Relaxed structures from a DFT study of the Ga vacancy at the Ga core of the 30° Shockley partial in GaAs (F-43m)

They can include metastable forms and reference structures, such as a clean host or a free molecule. Learned potentials proposed many of the starting structures, and made any amorphous part.

The defect in the dipole's cell (As288Ga287, charge +2, net moment 1 μB), relaxed in r2SCAN:
575
Lattice="21.4436 -19.6645 0.9696 20.3312 19.6645 -0.8532 0 0 16.0337" pbc="T T T"
As 12.491 9.411 -0.36
Ga 28.728 10.207 -0.284
As 17.193 6.137 -0.183
Ga 26.459 6.937 -0.198
As 19.485 9.399 -0.169
As 26.426 9.387 -0.21
Ga 14.823 10.222 -0.238
Ga 21.802 10.209 -0.162
As 14.847 12.688 -0.218
Ga 24.112 13.477 -0.159
As 21.917 2.853 -0.06
Ga 17.26 3.684 -0.113
Ga 24.223 3.669 -0.082
As 24.153 6.122 -0.145
Ga 19.513 6.944 -0.15
As 21.802 12.665 -0.133
Ga 17.178 13.494 -0.144
As 24.134 15.932 -0.087
As 17.239 15.953 -0.06
Ga 19.571 16.779 -0.035
As 12.969 -0.459 0.143
As 19.737 -0.413 0.076
Ga 15.215 0.413 0.058
Ga 22.043 0.401 0.065
Ga 29.148 0.44 0.062
Ga 12.989 -2.92 0.287
Ga 26.89 -2.846 0.26
As 29.298 -6.93 0.405
As 31.643 -3.567 0.411
Ga 10.731 -6.31 0.466
Ga 31.618 -6.054 0.503
As 10.758 -3.9 0.472
As 8.396 -7.02 0.593
Ga 6.099 -2.904 0.712
Ga 33.987 -2.723 0.802
As 6.135 -0.429 0.852
Ga 3.897 0.444 0.957
As 41.2 -0.42 1.093
As 34.004 -0.249 1.155
Ga 38.903 0.414 1.156
As 4.218 2.885 1.195
Ga 6.582 3.687 1.261
As 6.637 6.145 1.367
Ga 34.458 3.709 1.455
As 34.519 6.163 1.521
Ga 8.982 6.93 1.557
Ga 11.326 10.255 1.618
As 32.236 2.706 1.654
As 11.427 2.808 1.682
As 13.687 6.132 1.722
Ga 29.923 6.964 1.68
As 29.9 9.41 1.698
As 9.58 -0.625 1.76
Ga 13.742 3.674 1.8
Ga 27.685 3.679 1.849
As 27.625 6.133 1.798
Ga 16.013 6.949 1.805
As 15.996 9.409 1.778
As 22.959 9.391 1.838
Ga 18.322 10.216 1.831
Ga 25.269 10.201 1.802
As 25.261 12.652 1.827
As 18.434 2.859 1.916
As 25.389 2.852 1.926
Ga 20.746 3.673 1.929
As 20.678 6.126 1.864
Ga 22.99 6.937 1.856
As 18.335 12.675 1.86
Ga 20.655 13.489 1.88
Ga 23.022 16.775 1.945
Ga 25.554 0.399 2.038
As 20.705 15.946 1.96
As 16.281 -0.416 2.117
As 23.243 -0.417 2.068
As 30.415 -0.234 2.093
Ga 11.764 0.394 2.075
Ga 18.58 0.409 2.077
As 18.73 -16.786 2.193
Ga 21.044 -15.952 2.162
As 21.111 -13.496 2.245
As 21.053 -3.682 2.197
Ga 16.413 -2.869 2.219
Ga 23.369 -2.869 2.202
Ga 16.499 -12.685 2.298
Ga 23.434 -12.676 2.257
As 16.501 -10.23 2.329
As 23.461 -10.216 2.289
Ga 18.814 -9.409 2.287
Ga 25.788 -9.4 2.334
As 18.793 -6.954 2.273
As 25.789 -6.935 2.312
Ga 14.159 -6.163 2.349
Ga 21.109 -6.137 2.26
As 14.119 -3.708 2.306
As 28.103 -3.632 2.297
Ga 30.429 -2.704 2.343
Ga 28.122 -6.107 2.384
Ga 9.556 -3.014 2.403
As 30.449 -10.257 2.486
Ga 11.879 -9.45 2.462
As 11.864 -7.006 2.491
As 32.785 -6.929 2.536
Ga 7.235 -6.208 2.608
Ga 35.115 -6.122 2.731
As 7.25 -3.762 2.661
Ga 7.49 0.413 2.74
As 35.16 -3.645 2.801
Ga 37.514 -2.87 2.909
As 2.823 -0.424 2.965
Ga 0.539 0.424 3.021
As 37.666 -0.407 3.113
Ga 35.354 0.453 3.097
As 7.795 2.826 3.254
As 35.61 2.893 3.438
Ga 33.381 6.966 3.545
Ga 10.17 3.585 3.608
Ga 31.095 3.703 3.592
As 10.163 6.072 3.594
As 12.491 9.409 3.649
As 31.079 6.158 3.662
Ga 12.491 6.931 3.7
Ga 28.739 10.213 3.714
As 14.928 2.854 3.848
As 17.188 6.129 3.826
Ga 26.462 6.947 3.803
As 19.486 9.398 3.838
As 26.432 9.397 3.796
Ga 14.818 10.232 3.765
Ga 21.804 10.211 3.845
As 14.834 12.705 3.782
Ga 24.128 13.487 3.848
Ga 28.977 0.407 3.936
As 21.92 2.854 3.943
As 28.82 2.867 3.867
Ga 17.253 3.673 3.899
Ga 24.221 3.672 3.918
As 24.158 6.125 3.859
Ga 19.509 6.941 3.859
As 21.814 12.669 3.873
Ga 17.168 13.498 3.86
As 24.179 15.946 3.917
As 17.221 15.959 3.942
Ga 19.551 16.78 3.971
As 19.773 -0.417 4.072
As 26.681 -0.421 4.083
Ga 15.059 0.409 4.091
Ga 22.069 0.404 4.055
As 22.183 -16.78 4.161
Ga 17.586 -15.951 4.209
Ga 24.513 -15.95 4.174
As 17.581 -3.692 4.219
As 24.547 -3.684 4.23
Ga 19.885 -2.869 4.191
As 12.734 -0.438 4.197
As 17.642 -13.498 4.292
As 24.585 -13.495 4.265
Ga 19.956 -12.676 4.256
Ga 26.918 -12.685 4.33
As 19.971 -10.221 4.289
Ga 15.35 -9.423 4.345
Ga 22.29 -9.405 4.289
As 15.329 -6.972 4.337
As 22.275 -6.95 4.273
Ga 17.634 -6.145 4.279
Ga 24.598 -6.14 4.3
Ga 12.942 -2.888 4.298
Ga 26.872 -2.868 4.262
As 13.049 -10.259 4.431
As 26.951 -10.223 4.353
As 29.296 -6.936 4.417
As 31.638 -3.596 4.413
Ga 29.284 -9.411 4.463
Ga 10.673 -6.148 4.482
Ga 31.622 -6.081 4.51
As 10.639 -3.668 4.495
As 8.387 -7.002 4.597
Ga 6.169 -2.906 4.713
Ga 33.993 -2.868 4.827
As 6.41 -0.441 4.81
Ga 4.085 0.417 4.927
As 41.113 -0.417 5.098
As 34.269 -0.41 5.162
Ga 38.814 0.426 5.154
As 4.247 2.873 5.192
Ga 6.597 3.676 5.255
As 6.646 6.138 5.363
Ga 34.532 3.76 5.477
As 34.532 6.196 5.542
Ga 32.18 0.649 5.613
Ga 8.986 6.928 5.559
Ga 11.326 10.251 5.628
As 11.387 2.784 5.713
As 32.21 3.031 5.672
As 13.676 6.115 5.735
Ga 29.915 6.962 5.687
As 29.9 9.408 5.697
Ga 13.724 3.65 5.818
As 27.617 6.14 5.806
Ga 16.005 6.941 5.811
As 15.991 9.405 5.779
As 22.959 9.388 5.846
Ga 18.319 10.213 5.835
Ga 25.268 10.196 5.81
As 25.256 12.646 5.841
As 18.44 2.859 5.922
As 25.373 2.855 5.935
Ga 20.75 3.673 5.935
Ga 27.659 3.693 5.859
As 20.681 6.125 5.87
Ga 22.992 6.936 5.862
As 18.335 12.673 5.859
Ga 20.656 13.49 5.881
Ga 23.028 16.782 5.935
Ga 18.599 0.409 6.049
As 20.71 15.948 5.953
As 16.307 -0.421 6.064
As 23.207 -0.422 6.085
As 30.098 -0.42 6.058
Ga 25.5 0.406 6.062
As 18.708 -16.784 6.205
Ga 21.029 -15.951 6.171
As 21.047 -3.684 6.21
Ga 16.414 -2.874 6.212
Ga 23.36 -2.872 6.214
As 21.1 -13.498 6.254
Ga 16.507 -12.664 6.313
Ga 23.422 -12.676 6.267
As 16.506 -10.217 6.344
As 23.45 -10.221 6.297
Ga 18.816 -9.403 6.299
Ga 25.777 -9.411 6.346
As 18.792 -6.95 6.287
As 25.773 -6.953 6.322
Ga 14.164 -6.167 6.342
Ga 21.105 -6.138 6.272
As 14.122 -3.713 6.283
As 28.068 -3.675 6.311
Ga 11.629 0.383 6.272
Ga 11.879 -9.454 6.434
As 11.867 -7.012 6.43
Ga 28.101 -6.137 6.397
Ga 30.407 -2.861 6.373
As 30.449 -10.26 6.492
As 32.786 -6.937 6.551
Ga 7.229 -6.22 6.626
Ga 9.525 -3.012 6.619
As 7.226 -3.779 6.706
Ga 35.121 -6.143 6.759
As 35.162 -3.676 6.85
Ga 37.514 -2.88 6.927
As 2.852 -0.415 6.897
Ga 7.351 0.433 6.939
Ga 0.558 0.425 6.965
As 9.517 -0.618 7.25
As 37.664 -0.415 7.155
Ga 35.371 0.454 7.278
As 7.758 2.852 7.282
As 35.598 2.903 7.474
Ga 10.148 3.603 7.63
As 10.154 6.081 7.606
Ga 33.375 7 7.569
Ga 31.05 3.766 7.73
As 31.066 6.201 7.69
Ga 12.487 6.932 7.709
As 12.492 9.406 7.658
Ga 28.73 10.204 7.719
As 17.193 6.138 7.832
Ga 26.457 6.94 7.822
As 19.485 9.4 7.845
As 26.427 9.388 7.806
Ga 14.824 10.218 7.774
As 14.849 12.682 7.794
As 14.95 2.853 7.855
As 28.797 2.884 7.87
Ga 17.262 3.685 7.904
Ga 24.218 3.672 7.937
As 24.153 6.123 7.87
Ga 19.514 6.945 7.866
Ga 21.802 10.209 7.853
As 21.801 12.665 7.881
Ga 17.18 13.49 7.866
Ga 24.112 13.477 7.856
As 17.244 15.949 7.944
As 24.134 15.932 7.927
Ga 28.923 0.443 8.031
As 21.915 2.852 7.956
Ga 19.575 16.78 7.974
As 19.734 -0.413 8.09
As 26.654 -0.423 8.079
Ga 15.219 0.414 8.075
Ga 22.038 0.401 8.076
As 22.187 -16.783 8.157
Ga 17.58 -15.952 8.229
Ga 24.519 -15.955 8.17
As 17.566 -3.683 8.23
As 24.538 -3.69 8.239
Ga 19.872 -2.866 8.201
As 12.972 -0.458 8.16
As 17.639 -13.498 8.305
As 24.586 -13.501 8.263
Ga 19.952 -12.679 8.268
Ga 26.922 -12.698 8.332
As 19.97 -10.224 8.299
Ga 22.287 -9.409 8.299
As 15.317 -6.958 8.35
As 22.272 -6.955 8.282
Ga 17.624 -6.137 8.29
Ga 24.592 -6.145 8.31
Ga 12.99 -2.92 8.303
Ga 26.856 -2.872 8.279
As 13.032 -10.218 8.443
As 26.95 -10.234 8.359
Ga 15.342 -9.409 8.357
As 29.291 -6.946 8.428
As 31.643 -3.608 8.448
Ga 29.283 -9.419 8.472
Ga 10.733 -6.311 8.481
Ga 31.621 -6.09 8.525
As 10.759 -3.901 8.488
As 8.397 -7.023 8.601
Ga 6.1 -2.906 8.727
Ga 33.999 -2.811 8.858
As 6.135 -0.43 8.864
Ga 3.896 0.443 8.966
As 41.2 -0.419 9.087
Ga 38.907 0.419 9.142
As 4.217 2.883 9.209
As 34.141 -0.363 9.251
Ga 6.581 3.685 9.277
As 6.636 6.142 9.384
Ga 34.485 3.756 9.516
As 34.53 6.193 9.551
Ga 8.981 6.926 9.575
Ga 11.326 10.247 9.638
As 11.427 2.807 9.699
As 32.19 2.992 9.704
As 13.687 6.132 9.74
Ga 29.903 7.004 9.706
As 29.894 9.438 9.713
As 9.579 -0.626 9.777
Ga 13.743 3.674 9.818
As 27.62 6.137 9.82
Ga 16.014 6.949 9.821
As 15.996 9.408 9.795
Ga 18.322 10.216 9.846
Ga 25.271 10.202 9.82
As 25.261 12.653 9.844
As 18.437 2.86 9.934
As 25.38 2.855 9.95
Ga 20.749 3.673 9.949
Ga 27.673 3.685 9.901
As 20.68 6.127 9.881
Ga 22.993 6.938 9.876
As 22.96 9.391 9.855
As 18.334 12.674 9.875
Ga 20.655 13.489 9.895
As 30.035 -0.414 10.031
As 20.704 15.947 9.973
Ga 23.022 16.775 9.959
As 16.288 -0.413 10.136
As 23.214 -0.422 10.092
Ga 11.764 0.393 10.092
Ga 18.589 0.411 10.098
Ga 25.506 0.403 10.077
As 18.727 -16.787 10.207
Ga 21.04 -15.954 10.176
As 21.046 -3.684 10.215
Ga 16.415 -2.866 10.236
Ga 23.358 -2.873 10.224
As 21.107 -13.501 10.261
Ga 16.502 -12.664 10.323
Ga 23.428 -12.684 10.273
As 16.506 -10.216 10.348
As 23.451 -10.228 10.306
Ga 18.815 -9.403 10.305
As 18.792 -6.951 10.291
As 25.767 -6.96 10.329
Ga 21.104 -6.138 10.278
As 14.121 -3.703 10.323
As 28.049 -3.687 10.321
Ga 25.775 -9.417 10.352
Ga 14.161 -6.157 10.367
Ga 28.092 -6.143 10.405
Ga 9.556 -3.015 10.419
Ga 30.366 -2.833 10.368
Ga 32.166 0.651 10.409
As 30.448 -10.262 10.504
Ga 11.881 -9.44 10.482
As 11.866 -6.999 10.508
As 32.792 -6.941 10.561
Ga 7.237 -6.213 10.623
As 7.251 -3.766 10.677
Ga 35.131 -6.152 10.758
As 35.189 -3.693 10.836
Ga 7.486 0.412 10.756
Ga 37.542 -2.89 10.928
As 2.824 -0.424 10.974
Ga 0.541 0.424 11.026
As 37.783 -0.435 11.132
Ga 35.502 0.374 11.218
As 7.793 2.825 11.271
As 35.62 2.857 11.459
Ga 10.169 3.584 11.625
As 10.162 6.07 11.612
Ga 33.384 6.99 11.578
Ga 31.089 3.844 11.724
As 31.057 6.256 11.703
Ga 12.49 6.93 11.719
As 12.491 9.407 11.67
Ga 28.739 10.217 11.742
As 17.188 6.13 11.843
Ga 26.464 6.949 11.831
As 26.432 9.399 11.816
Ga 14.821 10.223 11.788
As 14.841 12.689 11.811
As 14.928 2.855 11.866
As 28.848 2.859 11.884
Ga 17.253 3.674 11.917
Ga 24.225 3.672 11.949
As 24.16 6.126 11.88
Ga 19.51 6.942 11.877
As 19.486 9.399 11.855
Ga 21.804 10.212 11.863
As 21.812 12.671 11.89
Ga 17.173 13.489 11.882
Ga 24.128 13.487 11.865
As 24.176 15.947 11.935
As 21.923 2.855 11.967
As 17.232 15.946 11.966
Ga 19.558 16.775 11.991
As 19.779 -0.413 12.099
As 26.643 -0.423 12.112
Ga 15.061 0.41 12.108
Ga 22.077 0.405 12.094
Ga 28.929 0.382 12.068
As 22.183 -16.781 12.174
Ga 17.579 -15.957 12.229
Ga 24.513 -15.952 12.189
As 17.584 -3.687 12.238
As 24.536 -3.691 12.249
Ga 19.887 -2.866 12.211
As 12.735 -0.437 12.215
As 17.644 -13.501 12.308
As 24.585 -13.497 12.281
Ga 19.954 -12.679 12.274
Ga 26.918 -12.685 12.347
As 19.97 -10.223 12.306
Ga 22.287 -9.408 12.306
As 22.27 -6.953 12.291
Ga 17.637 -6.139 12.298
Ga 24.59 -6.145 12.319
Ga 12.943 -2.886 12.315
Ga 26.854 -2.87 12.293
As 26.952 -10.224 12.369
Ga 15.355 -9.409 12.365
As 15.333 -6.962 12.356
As 29.299 -6.935 12.433
As 31.659 -3.583 12.431
As 13.055 -10.241 12.453
Ga 29.285 -9.409 12.48
Ga 10.674 -6.144 12.5
Ga 31.627 -6.067 12.524
As 10.639 -3.665 12.512
As 8.387 -6.999 12.619
Ga 6.168 -2.909 12.729
Ga 34.044 -2.843 12.843
As 6.406 -0.442 12.827
Ga 4.079 0.416 12.945
Ga 32.273 0.638 12.899
As 41.155 -0.424 13.122
Ga 38.871 0.421 13.184
As 4.246 2.873 13.21
As 34.411 -0.435 13.252
Ga 6.596 3.676 13.272
As 6.646 6.139 13.381
Ga 34.523 3.743 13.492
As 34.543 6.185 13.556
Ga 8.986 6.93 13.576
Ga 11.325 10.26 13.645
As 11.385 2.785 13.731
As 32.24 2.966 13.666
Ga 29.912 6.981 13.741
As 29.898 9.423 13.737
Ga 13.723 3.65 13.835
As 13.676 6.115 13.753
As 27.622 6.134 13.828
Ga 16.006 6.94 13.831
As 15.993 9.402 13.803
Ga 25.267 10.198 13.83
As 18.44 2.86 13.94
Ga 27.688 3.68 13.874
As 20.68 6.126 13.888
Ga 22.992 6.936 13.881
As 22.958 9.389 13.864
Ga 18.32 10.212 13.856
As 25.255 12.647 13.859
As 18.336 12.671 13.884
Ga 20.657 13.489 13.901
As 30.273 -0.341 14.031
As 25.391 2.854 13.96
Ga 20.75 3.674 13.955
As 20.71 15.947 13.977
Ga 23.027 16.781 13.956
As 16.306 -0.42 14.084
As 23.234 -0.416 14.125
Ga 18.599 0.41 14.071
Ga 25.541 0.404 14.122
As 18.719 -16.783 14.217
Ga 21.034 -15.951 14.187
As 21.052 -3.68 14.23
Ga 16.415 -2.873 14.23
Ga 23.367 -2.868 14.237
As 21.106 -13.496 14.271
Ga 16.509 -12.663 14.327
Ga 23.426 -12.673 14.283
As 23.455 -10.217 14.314
Ga 18.82 -9.4 14.316
As 18.796 -6.947 14.306
As 25.781 -6.945 14.336
Ga 21.109 -6.134 14.29
As 14.122 -3.71 14.301
As 28.086 -3.655 14.321
Ga 11.627 0.383 14.288
As 16.511 -10.215 14.361
Ga 25.782 -9.404 14.361
Ga 14.164 -6.163 14.361
Ga 28.108 -6.117 14.407
Ga 30.414 -2.779 14.36
As 30.45 -10.257 14.51
Ga 11.879 -9.448 14.455
As 11.868 -7.006 14.451
As 32.784 -6.925 14.569
Ga 7.229 -6.22 14.648
Ga 9.524 -3.012 14.637
As 7.225 -3.778 14.725
Ga 35.121 -6.141 14.781
As 35.171 -3.678 14.873
Ga 37.523 -2.881 14.947
As 2.857 -0.415 14.923
Ga 0.564 0.424 14.999
Ga 7.348 0.432 14.956
As 37.739 -0.425 15.183
As 9.515 -0.618 15.267
Ga 35.437 0.395 15.341
As 7.757 2.852 15.299
As 35.621 2.874 15.472
Ga 10.148 3.603 15.647
As 10.154 6.083 15.622
Ga 33.377 6.99 15.574
Ga 31.142 3.676 15.75
As 31.09 6.145 15.711
Ga 12.487 6.935 15.726
As 14.948 2.853 15.872
As 28.843 2.875 15.88
As 26.796 -0.395 16.114
As 22.189 -16.781 16.177
Ga 17.584 -15.954 16.242
Ga 24.521 -15.953 16.189
As 17.567 -3.684 16.248
Ga 19.874 -2.865 16.219
As 17.648 -13.5 16.316
As 24.589 -13.497 16.281
Ga 19.959 -12.675 16.284
Ga 26.924 -12.693 16.349
As 19.977 -10.22 16.315
Ga 22.295 -9.401 16.316
As 22.284 -6.945 16.299
Ga 17.625 -6.138 16.307
Ga 24.608 -6.13 16.326
As 24.563 -3.672 16.255
As 26.955 -10.226 16.376
Ga 15.343 -9.413 16.372
As 15.317 -6.96 16.367
As 13.034 -10.225 16.459
Ga 29.286 -9.408 16.488
